Relaxed point defects in In4Sb3As (P-43m)

Each is one defect in a periodic cell, named by the atoms that it adds and removes. Nearby atoms may have rearranged, and its site needn't be the most stable one. Unless it was free, the lattice is the bulk crystal's, which may come from another functional.

One interstitial As atom (As7In24Sb18, charge -3), relaxed in r2SCAN+rVV10:
49
Lattice="6.413 -6.413 6.413 6.413 -6.413 -6.413 6.413 12.8261 0" pbc="T T T"
In 8.037 -4.947 -4.928
In 11.162 4.825 -4.914
In 7.928 1.496 -4.787
Sb 6.458 -3.246 -3.25
Sb 12.863 3.247 -3.265
Sb 6.353 3.166 -3.161
Sb 9.563 6.342 -3.21
Sb 9.683 0.064 -3.15
Sb 9.618 -6.413 -2.969
In 8.006 -1.535 -1.581
In 11.285 7.882 -1.62
In 11.308 -4.852 -1.451
In 14.322 -1.632 -1.54
In 1.673 -1.486 -1.503
In 4.758 1.473 -1.487
In 11.34 1.636 -1.544
In 7.926 4.837 -1.534
In 14.359 4.845 -1.443
As 12.875 -6.416 -0.004
Sb 15.958 -3.308 0.009
Sb 9.649 -3.142 -0.006
As 3.208 -0.006 -0.004
As 6.607 0.036 0.002
As 12.829 0.002 -0.008
As 19.052 -0.041 -0.007
Sb 15.998 3.118 0
Sb 9.695 3.301 0.006
Sb 3.194 3.421 0
As 6.42 6.419 -0.005
As 12.797 6.421 0.002
Sb 9.646 9.4 -0.005
In 11.311 -8.025 1.444
In 7.944 -4.815 1.471
In 4.792 -1.476 1.503
In 8.075 1.598 1.507
In 4.851 4.973 1.535
In 7.976 7.871 1.54
In 11.299 -1.524 1.569
In 14.344 1.525 1.593
In 11.307 4.927 1.61
Sb 9.64 -6.423 2.935
Sb 6.373 3.179 3.15
Sb 6.379 -3.171 3.175
Sb 9.679 0.075 3.194
Sb 12.867 3.258 3.256
Sb 9.557 6.354 3.258
In 7.976 -1.469 4.798
In 11.234 7.94 4.832
In 11.312 1.572 4.881

One interstitial As atom (As7In24Sb18, charge -1), loosely relaxed in r2SCAN+rVV10:
49
Lattice="6.413 -6.413 6.413 6.413 -6.413 -6.413 6.413 12.8261 0" pbc="T T T"
As 5.79 -5.781 -5.37
In 11.192 -1.613 -4.782
In 8.115 -4.935 -4.632
In 11.248 4.852 -4.323
Sb 9.59 0.012 -3.174
Sb 6.501 3.178 -3.21
Sb 6.521 -3.168 -3.077
Sb 12.936 3.089 -3.06
Sb 9.756 -6.475 -3.032
Sb 9.414 6.441 -2.955
In 14.484 -1.501 -1.583
In 4.876 1.57 -1.611
In 11.412 -4.852 -1.484
In 4.841 -4.803 -1.519
In 11.303 1.456 -1.5
In 8.044 -8.018 -1.404
In 7.951 -1.453 -1.44
In 7.816 4.847 -1.376
Sb 9.8 -9.76 -0.065
Sb 9.688 -3.167 -0.03
Sb 3.155 -3.101 -0.019
Sb 16.223 -3.02 0.047
As 12.851 -0.104 -0.003
As 6.378 0.091 0.019
Sb 3.188 3.12 0.027
Sb 9.646 3.188 -0.017
As 6.161 6.396 -0.02
As 12.811 6.413 -0.019
As 12.939 -6.408 0.052
In 7.765 8.008 1.318
In 8.019 -4.878 1.442
In 14.464 1.437 1.434
In 11.423 -8.069 1.522
In 14.531 -4.784 1.465
In 4.871 -1.497 1.533
In 7.981 1.567 1.542
In 11.323 -1.581 1.614
In 11.292 4.85 1.556
Sb 9.427 6.466 2.902
Sb 9.75 -6.401 3.037
Sb 12.939 3.128 3.042
Sb 6.551 -3.111 3.06
Sb 9.623 0.011 3.199
Sb 6.486 3.219 3.23
In 4.821 -4.818 4.363
In 8.068 -7.92 4.628
In 11.264 1.658 4.77
In 8.016 -1.543 4.902
As 12.16 5.776 5.369

One interstitial As atom (As7In24Sb18, charge -2, atomic moments summing to 0.6 μB), relaxed in r2SCAN+rVV10:
49
Lattice="6.413 -6.413 6.413 6.413 -6.413 -6.413 6.413 12.8261 0" pbc="T T T"
In 7.965 -4.873 -4.982
In 11.143 4.816 -4.906
Sb 12.843 3.223 -3.281
Sb 6.449 -3.236 -3.217
Sb 9.662 0.061 -3.154
Sb 6.382 3.181 -3.172
Sb 9.572 6.372 -3.222
Sb 9.622 -6.412 -3.14
In 8.045 -1.563 -1.558
In 17.611 1.551 -1.559
In 11.307 7.859 -1.602
In 11.299 -4.86 -1.544
In 14.33 -1.627 -1.539
In 11.33 1.622 -1.542
In 7.947 4.852 -1.544
In 14.361 4.862 -1.544
In 1.584 -1.563 -1.427
In 4.84 1.554 -1.418
As 6.445 -6.41 0.004
As 12.805 -6.415 0
Sb 15.958 -3.316 0
Sb 9.661 -3.213 0.007
As 3.209 -0.002 -0.008
As 6.639 0.029 0.002
As 12.83 0.001 -0.012
As 19.024 -0.031 -0.001
Sb 15.992 3.202 0.002
Sb 9.7 3.304 0.001
Sb 3.193 3.445 0.005
As 6.424 6.419 -0.019
Sb 9.651 9.38 -0.003
In 4.869 -1.537 1.435
In 11.285 -7.995 1.535
In 8.095 1.601 1.517
In 4.86 4.994 1.542
In 7.973 7.856 1.546
In 14.324 -4.928 1.599
In 7.964 -4.843 1.552
In 11.301 -1.543 1.552
In 14.352 1.549 1.561
In 11.322 4.934 1.591
Sb 9.632 -6.421 3.127
Sb 6.39 3.198 3.133
Sb 6.381 -3.182 3.202
Sb 9.669 0.037 3.19
Sb 12.847 3.239 3.238
Sb 9.572 6.355 3.256
In 7.944 -1.456 4.819
In 11.299 1.554 4.867

One interstitial As atom (As7In24Sb18, atomic moments summing to 0.5 μB), loosely relaxed in r2SCAN+rVV10:
49
Lattice="6.413 -6.413 6.413 6.413 -6.413 -6.413 6.413 12.8261 0" pbc="T T T"
As 5.837 -5.667 -5.481
In 8.163 -4.798 -4.676
In 11.128 4.807 -4.589
Sb 9.624 0.023 -3.179
Sb 6.476 3.199 -3.201
Sb 12.904 3.201 -3.18
Sb 9.726 -6.453 -3.105
Sb 6.523 -3.129 -3.089
Sb 9.487 6.457 -3.051
In 14.417 -1.538 -1.587
In 4.91 1.549 -1.568
In 11.318 1.55 -1.554
In 7.971 -7.929 -1.487
In 11.366 -4.864 -1.502
In 4.889 -4.817 -1.548
In 7.99 -1.446 -1.443
In 7.89 4.862 -1.435
Sb 9.646 -9.622 -0.014
As 12.892 -6.431 0.023
Sb 3.234 -3.164 0.004
Sb 9.663 -3.193 -0.014
Sb 16.071 -3.175 -0.007
As 12.819 -0.075 -0.049
Sb 3.252 3.192 -0.006
Sb 9.653 3.207 -0.004
As 6.284 6.411 -0.009
As 12.8 6.427 0.004
As 6.408 0.05 0.054
In 14.411 1.431 1.421
In 7.867 7.99 1.397
In 11.389 -8.028 1.544
In 7.999 -4.879 1.485
In 14.429 -4.861 1.521
In 4.913 -1.552 1.582
In 11.308 -1.576 1.581
In 7.996 1.569 1.552
In 4.837 4.848 1.607
In 11.307 4.845 1.575
Sb 9.502 6.439 3.031
Sb 9.736 -6.383 3.092
Sb 12.93 3.105 3.069
Sb 6.515 -3.208 3.185
Sb 9.636 0.002 3.197
Sb 6.451 3.2 3.21
In 8.148 -8.025 4.648
In 11.159 8.029 4.637
In 11.297 1.599 4.794
In 8.014 -1.539 4.888
As 12.218 5.612 5.457

One interstitial As atom (As7In24Sb18, charge +2, atomic moments summing to 0.5 μB), relaxed in r2SCAN+rVV10:
49
Lattice="6.413 -6.413 6.413 6.413 -6.413 -6.413 6.413 12.8261 0" pbc="T T T"
In 7.711 -5.077 -5.06
In 11.207 4.803 -4.918
In 8.03 1.566 -4.791
As 10.107 -3.712 -3.721
Sb 9.713 -6.385 -3.279
Sb 9.655 6.438 -3.27
Sb 6.43 -3.313 -3.245
Sb 9.757 0.007 -3.245
Sb 6.423 3.201 -3.186
Sb 12.837 3.262 -3.228
In 8.128 -1.683 -1.699
In 8.035 4.873 -1.619
In 7.897 -7.862 -1.524
In 14.272 -1.509 -1.52
In 5.02 1.409 -1.549
In 11.318 1.599 -1.535
In 11.269 7.943 -1.536
In 11.489 -5.073 -1.291
As 6.572 6.581 -0.171
Sb 9.599 -9.583 -0.075
Sb 15.959 -3.237 -0.083
As 6.585 -0.141 -0.098
As 6.387 -6.366 0.05
Sb 9.696 -3.291 -0.012
Sb 3.255 -3.164 -0.006
As 12.776 0.012 0.029
Sb 3.337 3.073 0.027
Sb 9.61 3.208 -0.004
As 12.966 -6.579 0.227
In 5.079 5.106 1.357
In 5.005 -1.551 1.482
In 8.002 1.442 1.481
In 14.392 1.548 1.489
In 11.267 4.863 1.543
In 8.01 8.041 1.55
In 11.221 -8.055 1.618
In 7.977 -4.849 1.568
In 11.27 -1.579 1.56
Sb 6.383 3.111 3.131
Sb 12.845 3.2 3.129
Sb 9.637 -6.399 3.221
Sb 6.432 -3.217 3.247
Sb 9.613 -0.06 3.24
Sb 9.534 6.36 3.171
In 11.267 1.597 4.778
In 14.407 4.805 4.792
In 11.188 7.944 4.789
In 7.981 -1.594 4.939
As 12.676 6.251 6.22

One interstitial As atom (As13In48Sb36, charge +1), relaxed in r2SCAN+rVV10:
97
Lattice="6.413 12.8261 6.413 6.413 6.413 -12.8261 -6.413 12.8261 -6.413" pbc="T T T"
In 1.348 20.655 -17.798
Sb 0.026 16.047 -16.016
In 4.853 27.21 -14.372
In 1.498 17.727 -14.301
In 4.991 20.65 -14.156
As 0.029 12.825 -12.831
As 6.379 12.85 -12.779
Sb 3.23 16.045 -12.844
As -0.02 19.272 -12.782
Sb 3.267 22.394 -12.785
As 6.372 25.679 -12.772
In 4.844 11.268 -11.268
In 1.581 14.377 -11.303
In -1.545 17.669 -11.275
In 7.977 27.203 -11.255
In 4.903 17.629 -11.246
In 1.569 20.786 -11.246
In 4.856 24.104 -11.227
Sb 6.388 9.562 -9.653
Sb 3.205 12.812 -9.613
Sb 0.029 16.009 -9.641
Sb 6.428 15.979 -9.578
Sb 3.257 19.218 -9.638
Sb 6.426 22.425 -9.608
Sb 0.027 22.46 -9.623
Sb 3.206 25.665 -9.599
In 8.077 11.139 -8.064
In 4.842 7.951 -7.961
In 1.563 11.221 -7.986
In -1.483 14.31 -8.004
In 1.627 17.636 -8.009
In 4.88 20.77 -7.958
In 7.968 24.087 -7.954
In 4.888 27.206 -7.956
In 4.91 14.288 -7.94
In 7.953 17.683 -7.948
In 1.554 24.119 -7.941
As 6.492 12.712 -6.477
Sb -3.145 15.983 -6.466
As 0.153 19.303 -6.527
Sb 3.212 9.588 -6.392
As 0.034 12.78 -6.431
Sb 3.26 15.984 -6.431
Sb 9.585 15.991 -6.408
As 6.407 19.215 -6.403
Sb 9.623 22.421 -6.41
Sb 3.247 22.458 -6.427
Sb 3.215 28.848 -6.416
In -1.407 17.884 -4.976
In 1.571 7.9 -4.862
In -1.484 11.208 -4.912
In 4.91 11.26 -4.907
In 1.608 14.31 -4.912
In 7.932 14.308 -4.895
In 4.874 17.657 -4.859
In 1.618 20.811 -4.869
In 7.956 20.766 -4.877
In 4.9 24.109 -4.879
In 11.226 17.628 -4.848
As -2.443 15.262 -3.94
Sb 0.024 3.191 -3.178
Sb 3.227 6.365 -3.17
Sb 0.04 9.571 -3.211
Sb -3.152 12.744 -3.245
Sb 3.26 12.788 -3.225
Sb 0.081 15.976 -3.239
Sb 6.432 15.995 -3.217
Sb -3.155 19.233 -3.237
Sb 3.193 19.187 -3.206
Sb 9.611 19.221 -3.207
Sb 0.012 22.403 -3.223
Sb 6.405 22.407 -3.217
Sb 3.222 25.626 -3.221
In -1.552 7.954 -1.567
In 4.893 7.973 -1.588
In 1.632 11.211 -1.582
In 4.874 14.366 -1.554
In 7.961 17.67 -1.558
In 4.867 20.739 -1.561
In 1.579 24.048 -1.586
In 1.493 4.914 -1.486
In 1.502 17.748 -1.472
Sb 3.254 9.573 0.015
As 6.418 12.829 0.019
Sb 3.204 16.021 -0.015
As 6.42 19.201 0
Sb 3.223 22.4 -0.012
As 0.147 12.691 0.086
In 4.89 11.265 1.549
In 1.565 7.962 1.565
In 1.595 14.38 1.579
In 7.977 14.375 1.554
In 4.876 17.667 1.55
Sb 3.213 12.784 3.211
Sb 3.214 19.21 3.208
In 4.839 14.369 4.835
As 6.319 12.688 6.318

One interstitial As atom (As13In48Sb36, charge +3), relaxed in r2SCAN+rVV10:
97
Lattice="6.413 12.8261 6.413 6.413 6.413 -12.8261 -6.413 12.8261 -6.413" pbc="T T T"
In 1.256 20.564 -17.895
Sb 0.013 16.067 -16.024
In 4.847 14.368 -14.373
In 4.855 27.178 -14.367
In 1.496 17.744 -14.321
In 5.05 20.568 -14.099
Sb 3.229 22.411 -12.893
As 0.006 12.842 -12.818
As 6.379 12.832 -12.799
Sb 3.193 16.047 -12.842
As -0.04 19.239 -12.778
As 6.379 25.684 -12.765
As 6.568 19.063 -12.65
In 4.869 11.256 -11.275
In 7.958 14.329 -11.266
In 1.54 14.377 -11.274
In -1.58 17.654 -11.27
In 1.542 20.772 -11.29
In 4.854 24.097 -11.261
In 4.845 17.599 -11.207
In 8.002 20.823 -11.202
In 7.97 27.214 -11.237
Sb 6.493 9.579 -9.627
Sb -3.218 12.847 -9.598
Sb 3.201 12.795 -9.619
Sb -0.023 16.014 -9.595
Sb 6.415 15.953 -9.567
Sb 3.236 19.248 -9.634
Sb 9.591 19.172 -9.607
Sb 6.399 22.443 -9.594
Sb 3.203 25.646 -9.611
Sb 9.615 25.635 -9.605
In 4.866 7.926 -7.963
In 1.556 11.209 -7.993
In 1.603 17.656 -8.025
In 11.194 20.814 -8.024
In 4.878 27.207 -7.961
In 7.863 11.348 -7.852
In -1.507 14.313 -7.924
In 4.793 14.361 -7.932
In 7.902 17.684 -7.931
In 4.858 20.793 -7.936
In 1.537 24.124 -7.94
In 7.951 24.117 -7.943
As 12.643 19.055 -6.587
As 0.167 19.389 -6.584
Sb -3.215 9.629 -6.377
Sb 3.212 9.578 -6.409
As 0.041 12.762 -6.437
Sb 3.165 16.029 -6.364
Sb 9.55 15.965 -6.437
As 6.376 19.229 -6.386
Sb 9.603 22.434 -6.395
Sb 3.234 22.491 -6.406
As 6.324 12.862 -6.335
Sb -3.168 15.993 -6.256
In -1.35 17.962 -5.058
In -1.51 11.289 -4.886
In 1.498 14.329 -4.878
In 11.182 17.605 -4.858
In 1.62 20.837 -4.852
In 7.932 20.782 -4.862
In 1.529 7.94 -4.85
In 4.795 11.273 -4.845
In 7.928 14.37 -4.814
In 4.846 17.687 -4.834
In 4.883 24.145 -4.848
As -3.029 15.798 -3.401
Sb 0.01 3.2 -3.184
Sb 3.193 6.367 -3.174
Sb -0.014 9.616 -3.189
Sb 6.441 9.662 -3.247
Sb 3.162 12.831 -3.172
Sb -3.197 12.944 -3.233
Sb -0.158 16.011 -3.222
Sb 6.397 16.04 -3.174
Sb -3.197 19.129 -3.21
Sb 3.154 19.199 -3.174
Sb 9.605 19.235 -3.214
Sb -0.032 22.396 -3.231
Sb 6.366 22.411 -3.202
In 4.859 8.011 -1.647
In 1.567 24.028 -1.615
In 1.506 4.878 -1.477
In 1.598 11.193 -1.534
In 4.844 14.38 -1.538
In 1.459 17.73 -1.478
In 7.95 17.707 -1.531
In 4.831 20.768 -1.518
Sb 3.241 9.549 0.031
As 6.393 12.83 0.01
Sb 3.173 16.031 -0.005
Sb 9.607 16.017 -0.013
As 6.398 19.234 0.017
In 4.866 11.274 1.54
In 7.949 14.377 1.542
In 4.855 17.696 1.553

One interstitial As atom (As7In24Sb18, charge +3), relaxed in HSE06:
49
Lattice="6.413 -6.413 6.413 6.413 -6.413 -6.413 6.413 12.8261 0" pbc="T T T"
In 7.661 -5.06 -5.059
In 11.199 4.808 -4.892
In 8.023 1.58 -4.784
As 9.899 -3.577 -3.507
Sb 9.645 6.446 -3.253
Sb 9.668 -6.303 -3.249
Sb 6.478 -3.267 -3.211
Sb 12.697 -3.257 -3.25
Sb 9.699 -0.016 -3.201
Sb 6.406 3.212 -3.18
Sb 12.838 3.256 -3.23
In 8.001 -1.547 -1.569
In 8.031 4.867 -1.614
In 14.294 -1.5 -1.499
In 4.941 1.488 -1.529
In 11.313 1.588 -1.536
In 14.289 4.934 -1.494
In 11.281 7.943 -1.537
In 11.461 -5.038 -1.26
As 6.553 6.565 -0.156
Sb 9.617 -9.576 -0.062
Sb 15.972 -3.24 -0.07
Sb 3.259 -3.155 -0.011
Sb 9.656 -3.242 -0.044
As 6.481 -0.035 -0.019
As 12.796 0.03 0.032
Sb 9.595 3.195 -0.001
As 6.377 -6.377 0.054
Sb 3.292 3.124 0.144
As 12.964 -6.551 0.194
In 5.045 5.148 1.393
In 11.288 -1.564 1.546
In 4.955 -1.531 1.525
In 7.969 1.501 1.54
In 14.399 1.575 1.514
In 11.248 4.844 1.545
In 8.014 8.043 1.544
In 11.245 -8.033 1.609
In 7.98 -4.866 1.554
Sb 12.832 3.206 3.143
Sb 9.64 -6.394 3.224
Sb 6.435 -3.219 3.235
Sb 9.609 -0.06 3.227
Sb 9.533 6.358 3.165
In 11.26 1.589 4.774
In 14.407 4.807 4.785
In 11.179 7.953 4.774
In 7.975 -1.589 4.92
As 12.669 6.256 6.223

One interstitial As atom (As7In24Sb18, charge +2, atomic moments summing to 0.5 μB), relaxed in HSE06:
49
Lattice="6.413 -6.413 6.413 6.413 -6.413 -6.413 6.413 12.8261 0" pbc="T T T"
In 7.711 -5.062 -5.046
In 11.21 4.806 -4.911
In 8.032 1.567 -4.794
As 10.119 -3.725 -3.731
Sb 9.714 -6.381 -3.281
Sb 9.651 6.434 -3.264
Sb 6.441 -3.302 -3.243
Sb 9.743 -0.003 -3.241
Sb 6.427 3.197 -3.19
Sb 12.836 3.259 -3.229
In 8.124 -1.682 -1.69
In 5.008 1.419 -1.556
In 8.035 4.864 -1.619
In 7.901 -7.877 -1.527
In 14.284 -1.512 -1.524
In 11.313 1.596 -1.545
In 11.273 7.947 -1.546
In 11.471 -5.057 -1.29
As 6.562 6.568 -0.163
Sb 9.599 -9.588 -0.068
Sb 15.967 -3.233 -0.077
As 6.573 -0.13 -0.093
As 6.391 -6.37 0.043
Sb 9.691 -3.283 -0.011
Sb 3.254 -3.172 -0.009
As 12.779 0.01 0.023
Sb 3.335 3.077 0.035
Sb 9.617 3.206 -0.006
As 12.961 -6.571 0.209
In 5.065 5.107 1.373
In 4.997 -1.557 1.484
In 8.005 1.451 1.482
In 14.39 1.551 1.499
In 11.265 4.859 1.544
In 11.227 -8.057 1.613
In 7.984 -4.852 1.568
In 11.274 -1.585 1.561
In 8.009 8.042 1.551
Sb 6.377 3.108 3.13
Sb 12.841 3.202 3.137
Sb 9.642 -6.408 3.215
Sb 6.437 -3.219 3.24
Sb 9.617 -0.058 3.23
Sb 9.54 6.365 3.171
In 11.263 1.595 4.778
In 14.412 4.804 4.791
In 11.191 7.95 4.787
In 7.984 -1.592 4.927
As 12.686 6.26 6.228

One interstitial As atom (As7In24Sb18, charge +1), relaxed in HSE06:
49
Lattice="6.413 -6.413 6.413 6.413 -6.413 -6.413 6.413 12.8261 0" pbc="T T T"
In 7.753 -5.027 -5.013
In 11.223 4.808 -4.904
In 8.031 1.571 -4.802
As 10.316 -3.906 -3.921
Sb 9.726 -6.44 -3.294
Sb 9.642 6.423 -3.259
Sb 6.4 -3.307 -3.241
Sb 9.755 0.032 -3.248
Sb 6.434 3.201 -3.197
Sb 12.838 3.265 -3.207
In 8.175 -1.729 -1.749
In 5.023 1.4 -1.583
In 17.605 1.546 -1.603
In 8.01 4.88 -1.604
In 7.912 -7.851 -1.524
In 14.264 -1.51 -1.517
In 11.302 1.618 -1.533
In 11.247 7.953 -1.541
In 11.446 -5.033 -1.322
Sb 15.967 -3.215 -0.067
As 6.596 -0.157 -0.127
Sb 15.995 3.236 -0.056
As 6.534 6.564 -0.131
Sb 9.686 -3.285 0.021
Sb 3.228 -3.177 -0.005
As 12.757 0.016 0.038
Sb 3.344 3.068 -0.044
Sb 9.612 3.23 -0.003
As 6.378 -6.357 0.053
As 12.934 -6.548 0.206
In 5.035 5.065 1.395
In 5.003 -1.571 1.456
In 8.016 1.44 1.458
In 14.381 1.547 1.511
In 11.215 -8.052 1.615
In 7.965 -4.832 1.591
In 11.25 -1.579 1.588
In 11.256 4.874 1.563
In 7.997 8.038 1.565
Sb 6.444 3.098 3.127
Sb 12.837 3.21 3.149
Sb 9.626 -6.412 3.212
Sb 6.42 -3.202 3.25
Sb 9.609 -0.038 3.242
Sb 9.535 6.38 3.198
In 11.259 1.603 4.794
In 14.394 4.826 4.81
In 7.976 -1.578 4.942
As 12.698 6.293 6.264

One interstitial As atom (As7In24Sb18, atomic moments summing to 0.5 μB), loosely relaxed in HSE06:
49
Lattice="6.413 -6.413 6.413 6.413 -6.413 -6.413 6.413 12.8261 0" pbc="T T T"
As 5.852 -5.673 -5.482
In 8.167 -4.778 -4.661
In 11.118 4.801 -4.604
Sb 9.624 0.021 -3.18
Sb 6.463 3.199 -3.197
Sb 12.887 3.202 -3.18
Sb 9.727 -6.448 -3.105
Sb 6.502 -3.13 -3.095
Sb 9.504 6.459 -3.067
In 14.416 -1.545 -1.588
In 4.902 1.549 -1.564
In 11.307 1.553 -1.552
In 7.979 -7.944 -1.495
In 11.361 -4.858 -1.501
In 4.889 -4.822 -1.546
In 7.992 -1.46 -1.454
In 7.901 4.863 -1.454
Sb 9.647 -9.637 -0.009
As 6.402 -6.403 0
As 12.896 -6.429 0.019
Sb 3.232 -3.173 0
Sb 9.662 -3.193 -0.003
Sb 16.062 -3.183 -0.008
As 12.826 -0.065 -0.049
Sb 3.253 3.2 0.001
Sb 9.643 3.208 -0.003
As 6.306 6.416 -0.009
As 6.416 0.046 0.05
In 14.405 1.447 1.44
In 7.881 7.991 1.42
In 11.382 -8.03 1.534
In 8.001 -4.875 1.498
In 14.424 -4.856 1.532
In 4.905 -1.553 1.574
In 11.309 -1.572 1.577
In 7.997 1.571 1.559
In 11.301 4.847 1.566
In 4.843 4.854 1.604
Sb 9.516 6.429 3.05
Sb 9.739 -6.389 3.093
Sb 12.904 3.114 3.078
Sb 6.501 -3.204 3.181
Sb 9.637 -0.001 3.196
Sb 6.444 3.202 3.21
In 8.158 -8.046 4.63
In 11.151 8.037 4.637
In 11.291 1.596 4.8
In 8.014 -1.545 4.88
As 12.251 5.636 5.457

One interstitial As atom (As7In24Sb18, charge -1), loosely relaxed in HSE06:
49
Lattice="6.413 -6.413 6.413 6.413 -6.413 -6.413 6.413 12.8261 0" pbc="T T T"
As 5.798 -5.794 -5.37
In 11.202 -1.604 -4.791
In 8.106 -4.911 -4.621
In 11.245 4.844 -4.345
Sb 9.598 0.012 -3.176
Sb 6.479 3.182 -3.205
Sb 6.499 -3.163 -3.08
Sb 12.92 3.093 -3.058
Sb 9.755 -6.464 -3.044
Sb 9.437 6.444 -2.975
In 14.482 -1.511 -1.584
In 4.867 1.563 -1.604
In 11.404 -4.851 -1.486
In 4.842 -4.809 -1.516
In 7.957 -1.461 -1.452
In 11.298 1.465 -1.498
In 8.05 -8.024 -1.422
In 7.832 4.849 -1.398
Sb 9.792 -9.758 -0.063
As 12.944 -6.409 0.043
Sb 9.683 -3.17 -0.023
Sb 3.152 -3.112 -0.025
Sb 16.206 -3.034 0.048
As 12.858 -0.095 -0.006
As 6.387 0.085 0.019
Sb 3.191 3.128 0.034
Sb 9.636 3.189 -0.012
As 6.196 6.404 -0.018
As 12.826 6.409 -0.02
In 14.462 1.45 1.446
In 7.788 8.007 1.353
In 11.417 -8.066 1.514
In 8.02 -4.871 1.456
In 14.519 -4.783 1.482
In 4.861 -1.498 1.526
In 11.291 4.848 1.548
In 11.319 -1.578 1.605
In 7.981 1.57 1.553
Sb 9.45 6.454 2.929
Sb 9.75 -6.406 3.039
Sb 6.534 -3.106 3.055
Sb 12.919 3.13 3.05
Sb 9.628 0.009 3.201
Sb 6.475 3.219 3.229
In 4.822 -4.812 4.378
In 8.069 -7.937 4.614
In 11.264 1.655 4.78
In 8.017 -1.554 4.89
As 12.176 5.791 5.366

One interstitial As atom (As7In24Sb18, charge -3), relaxed in HSE06:
49
Lattice="6.413 -6.413 6.413 6.413 -6.413 -6.413 6.413 12.8261 0" pbc="T T T"
In 8.052 -4.942 -4.923
In 11.17 4.827 -4.913
Sb 12.859 3.243 -3.255
Sb 6.461 -3.245 -3.249
Sb 9.679 0.061 -3.161
Sb 6.357 3.167 -3.159
Sb 9.569 6.342 -3.211
Sb 9.619 -6.413 -2.967
In 8.011 -1.535 -1.582
In 11.286 7.885 -1.62
In 11.3 -4.85 -1.452
In 14.33 -1.626 -1.546
In 1.685 -1.491 -1.498
In 4.745 1.478 -1.485
In 11.331 1.628 -1.547
In 7.932 4.837 -1.539
In 14.363 4.846 -1.447
As 12.872 -6.413 -0.003
Sb 15.964 -3.296 0.007
Sb 9.647 -3.144 -0.004
As 3.207 -0.004 -0.001
As 6.603 0.032 -0.002
As 12.829 0.001 -0.003
As 19.056 -0.037 -0.009
Sb 16.001 3.127 -0.002
Sb 9.689 3.292 0.004
Sb 3.194 3.426 -0.004
As 6.418 6.417 -0.005
As 12.797 6.417 0.003
Sb 9.645 9.393 -0.006
In 11.307 -8.023 1.454
In 7.946 -4.815 1.478
In 4.777 -1.479 1.502
In 8.068 1.594 1.506
In 4.853 4.961 1.538
In 7.974 7.879 1.54
In 14.345 -4.904 1.619
In 11.294 -1.532 1.575
In 14.354 1.531 1.591
In 11.303 4.913 1.609
Sb 9.637 -6.422 2.943
Sb 6.375 -3.171 3.173
Sb 9.674 0.073 3.194
Sb 6.378 3.179 3.158
Sb 9.561 6.36 3.247
Sb 12.872 3.254 3.255
In 7.973 -1.472 4.796
In 11.232 7.942 4.832
In 11.308 1.574 4.876

One interstitial As atom (As7In24Sb18, charge -2, atomic moments summing to 0.6 μB), relaxed in HSE06:
49
Lattice="6.413 -6.413 6.413 6.413 -6.413 -6.413 6.413 12.8261 0" pbc="T T T"
In 7.978 -4.87 -4.977
In 11.15 4.818 -4.903
Sb 12.839 3.222 -3.271
Sb 6.452 -3.235 -3.217
Sb 9.663 0.058 -3.164
Sb 6.385 3.182 -3.172
Sb 9.575 6.371 -3.223
Sb 9.624 -6.414 -3.136
In 8.044 -1.559 -1.564
In 17.613 1.551 -1.563
In 11.304 7.866 -1.602
In 11.291 -4.857 -1.543
In 14.339 -1.623 -1.544
In 11.322 1.617 -1.543
In 7.952 4.851 -1.547
In 14.367 4.857 -1.543
In 1.593 -1.563 -1.427
In 4.829 1.557 -1.419
As 6.442 -6.413 0.002
As 12.807 -6.412 -0.001
Sb 15.962 -3.305 0.001
Sb 9.655 -3.209 0.004
As 3.208 -0.002 -0.006
As 6.631 0.026 0
As 12.83 -0.001 -0.007
As 19.03 -0.028 -0.001
Sb 15.998 3.201 0
Sb 9.694 3.297 0.002
Sb 3.193 3.448 0.002
As 6.422 6.417 -0.015
Sb 9.645 9.379 -0.004
In 4.858 -1.543 1.436
In 11.284 -7.995 1.54
In 8.089 1.598 1.517
In 4.862 4.979 1.547
In 7.97 7.864 1.549
In 14.329 -4.916 1.596
In 7.965 -4.839 1.554
In 11.295 -1.55 1.557
In 14.358 1.553 1.562
In 11.32 4.92 1.591
Sb 9.63 -6.419 3.126
Sb 6.396 3.196 3.142
Sb 6.379 -3.182 3.201
Sb 9.667 0.042 3.19
Sb 12.85 3.234 3.24
Sb 9.575 6.358 3.247
In 7.947 -1.459 4.814
In 11.295 1.556 4.867
